Relaxed surfaces of ZrCuGe (Pnma)

Miller indices refer to the conventional cell with roughly a = 6.6 Å, b = 4.0 Å, c = 7.4 Å. A slab's termination, or an adsorbate's site, needn't be the most stable one. Unless it was free, the lattice is the bulk crystal's, which may come from another functional.

A (210) slab (20 Cu, 20 Ge and 20 Zr atoms), relaxed in r2SCAN:
60
Lattice="7.3675 0 0 0 10.3451 0 0 0 26.7025" pbc="T T F"
Ge 4.533 0.336 7.496
Ge 6.518 5.509 7.496
Zr 5.859 2.827 7.813
Zr 5.193 7.999 7.813
Cu 4.149 4.998 8.189
Cu 6.902 10.171 8.189
Cu 3.196 2.228 8.425
Cu 0.488 7.401 8.425
Ge 0.818 1.782 8.831
Ge 2.865 6.955 8.831
Zr 1.386 4.552 8.869
Zr 2.298 9.725 8.869
Ge 4.445 3.45 10.099
Ge 6.606 8.623 10.099
Zr 5.133 0.751 10.282
Zr 5.919 5.924 10.282
Cu 6.864 2.97 10.579
Cu 4.187 8.143 10.579
Cu 0.544 0.112 10.987
Cu 3.14 5.284 10.987
Zr 2.24 2.356 11.382
Zr 1.444 7.529 11.382
Ge 0.752 4.787 11.579
Ge 2.932 9.96 11.579
Ge 6.642 1.399 12.591
Ge 4.409 6.571 12.591
Zr 5.137 3.828 12.791
Zr 5.914 9.001 12.791
Cu 4.258 0.94 13.119
Cu 6.794 6.113 13.119
Cu 0.574 3.164 13.583
Cu 3.11 8.337 13.583
Zr 1.453 0.276 13.912
Zr 2.23 5.449 13.912
Ge 2.958 2.706 14.112
Ge 0.725 7.879 14.112
Ge 6.616 4.49 15.123
Ge 4.435 9.663 15.123
Zr 5.923 1.749 15.321
Zr 5.128 6.921 15.321
Cu 4.228 3.993 15.716
Cu 6.824 9.166 15.716
Cu 3.18 1.134 16.123
Cu 0.504 6.307 16.123
Zr 1.449 3.354 16.421
Zr 2.235 8.526 16.421
Ge 0.761 0.654 16.603
Ge 2.922 5.827 16.603
Zr 5.982 4.725 17.834
Zr 5.07 9.897 17.834
Ge 4.502 2.323 17.871
Ge 6.549 7.495 17.871
Cu 6.88 1.876 18.277
Cu 4.172 7.049 18.277
Cu 3.218 4.279 18.514
Cu 0.465 9.451 18.514
Zr 2.175 1.278 18.889
Zr 1.509 6.451 18.889
Ge 0.849 3.768 19.207
Ge 2.834 8.941 19.207

A (101) slab (12 Cu, 12 Ge and 12 Zr atoms), relaxed in r2SCAN:
36
Lattice="3.9995 0 0 0 9.865 0 0 0 28.7681" pbc="T T F"
Ge 3 6.979 7.744
Cu 1 2.105 7.801
Cu 1 5.895 8.391
Ge 3 0.952 8.504
Zr 3 3.856 8.528
Zr 1 8.773 8.469
Ge 1 4.5 10.414
Zr 1 1.692 10.488
Zr 3 6.539 10.472
Cu 3 9.544 10.655
Ge 1 8.384 11.297
Cu 3 3.716 11.472
Cu 1 6.149 12.417
Ge 3 1.494 12.534
Cu 1 0.331 13.171
Zr 3 8.176 13.38
Zr 1 3.304 13.466
Ge 3 5.358 13.5
Zr 3 1.059 15.302
Ge 1 8.87 15.268
Zr 1 6.051 15.388
Cu 3 4.032 15.597
Ge 1 2.868 16.234
Cu 3 8.079 16.351
Cu 1 0.647 17.296
Ge 3 5.844 17.471
Cu 1 4.684 18.113
Zr 3 2.671 18.28
Zr 1 7.689 18.297
Ge 3 9.728 18.354
Zr 1 0.507 20.24
Ge 1 3.411 20.264
Zr 3 5.454 20.299
Cu 3 8.332 20.378
Cu 3 2.258 20.967
Ge 1 7.249 21.024

A (112) slab (20 Cu, 20 Ge and 20 Zr atoms), relaxed in r2SCAN:
60
Lattice="7.6833 0 0 -3.5195 10.0462 0 0 0 26.3901" pbc="T T F"
Ge 4.548 7.357 7.527
Ge 5.011 0.035 7.646
Cu 6.504 1.906 7.729
Zr 0.836 4.112 8.005
Cu 3.637 5.156 7.99
Zr -1.048 9.079 7.955
Cu -0.854 6.358 8.302
Ge 1.106 1.399 8.484
Zr 1.845 7.359 8.535
Zr 3.705 2.345 8.612
Ge 5.848 4.167 8.682
Cu 3.794 9.457 8.696
Cu 0.919 9.852 10.018
Ge 2.42 5.073 10.058
Zr 4.62 6.888 10.312
Ge -0.404 7.849 10.31
Zr 6.481 1.791 10.371
Cu 1.602 2.83 10.473
Cu 4.648 4.066 10.833
Zr 1.581 0.052 11.05
Zr -0.268 5.086 10.968
Ge 3.114 9.102 11.078
Ge 3.829 1.833 11.364
Cu 1.787 7.101 11.372
Ge 0.33 2.78 12.526
Cu -1.157 7.565 12.57
Ge 5.191 5.574 12.741
Zr 2.551 4.547 12.827
Zr 0.886 9.546 12.868
Cu 7.223 0.557 12.996
Cu 2.543 1.764 13.394
Zr 5.36 2.822 13.522
Ge 1.054 6.794 13.649
Zr 3.695 7.821 13.564
Cu -0.281 4.803 13.821
Ge -1.768 9.587 13.864
Ge 5.936 0.488 15.026
Cu 4.459 5.267 15.018
Zr 0.501 2.27 15.34
Ge 3.132 3.266 15.312
Zr -1.17 7.281 15.422
Cu 1.597 8.302 15.557
Cu -3.039 9.537 15.917
Zr 3.284 0.531 16.019
Ge -1.033 4.519 16.08
Zr 1.626 5.48 16.079
Ge 3.825 7.295 16.332
Cu 5.326 2.515 16.372
Cu 2.452 2.911 17.694
Ge 0.398 8.201 17.709
Zr 2.541 10.023 17.778
Ge 0.976 0.923 17.906
Zr 4.401 5.008 17.855
Cu -0.584 6.01 18.088
Zr -0.39 3.289 18.435
Cu 2.608 7.212 18.401
Zr -2.273 8.256 18.385
Cu 3.262 0.416 18.661
Ge 4.755 2.287 18.744
Ge 1.698 5.011 18.863

A (013) slab (20 Cu, 20 Ge and 20 Zr atoms), relaxed in r2SCAN:
60
Lattice="6.5603 0 0 0 14.0799 0 0 0 24.0341" pbc="T T F"
Ge 1.534 3.714 7.518
Ge 1.746 10.754 7.518
Zr 0.042 1.367 7.733
Zr 3.239 8.407 7.733
Cu 1.001 6.058 7.83
Ge 5.086 6.403 7.818
Cu 2.279 13.098 7.83
Ge 4.755 13.443 7.818
Cu 5.677 4.033 7.921
Cu 4.163 11.073 7.921
Zr 3.32 1.683 8.264
Zr 6.52 8.723 8.264
Zr 3.226 4.954 9.358
Zr 0.054 11.994 9.358
Cu 1.133 2.863 9.845
Cu 2.148 9.903 9.845
Ge 1.435 0.406 9.862
Ge 1.845 7.446 9.862
Cu 5.39 0.469 10.017
Ge 5.106 2.905 9.978
Cu 4.45 7.509 10.017
Ge 4.734 9.945 9.978
Zr 6.489 5.426 10.317
Zr 3.352 12.466 10.317
Zr 3.225 1.591 11.701
Zr 0.055 8.631 11.701
Ge 1.863 4.099 11.826
Ge 1.417 11.139 11.826
Cu 4.389 4.202 11.996
Cu 2.171 6.47 12.038
Cu 5.452 11.242 11.996
Cu 1.109 13.51 12.038
Ge 4.698 6.573 12.208
Ge 5.143 13.613 12.208
Zr 6.505 2.041 12.334
Zr 3.335 9.081 12.334
Zr 0.072 5.245 13.718
Zr 3.208 12.285 13.718
Cu 2.11 3.163 14.017
Cu 1.17 10.203 14.017
Ge 1.826 0.727 14.056
Ge 1.454 7.767 14.056
Cu 4.413 0.769 14.189
Ge 4.715 3.226 14.172
Cu 5.428 7.809 14.189
Ge 5.125 10.266 14.172
Zr 3.334 5.717 14.676
Zr 6.507 12.757 14.676
Zr 0.04 1.949 15.77
Zr 3.24 8.989 15.77
Cu 0.883 6.639 16.113
Cu 2.397 13.679 16.113
Ge 1.475 4.268 16.216
Cu 5.559 4.613 16.204
Ge 1.805 11.308 16.216
Cu 4.281 11.653 16.204
Zr 3.322 2.265 16.301
Zr 6.519 9.305 16.301
Ge 5.026 6.958 16.517
Ge 4.814 13.998 16.517
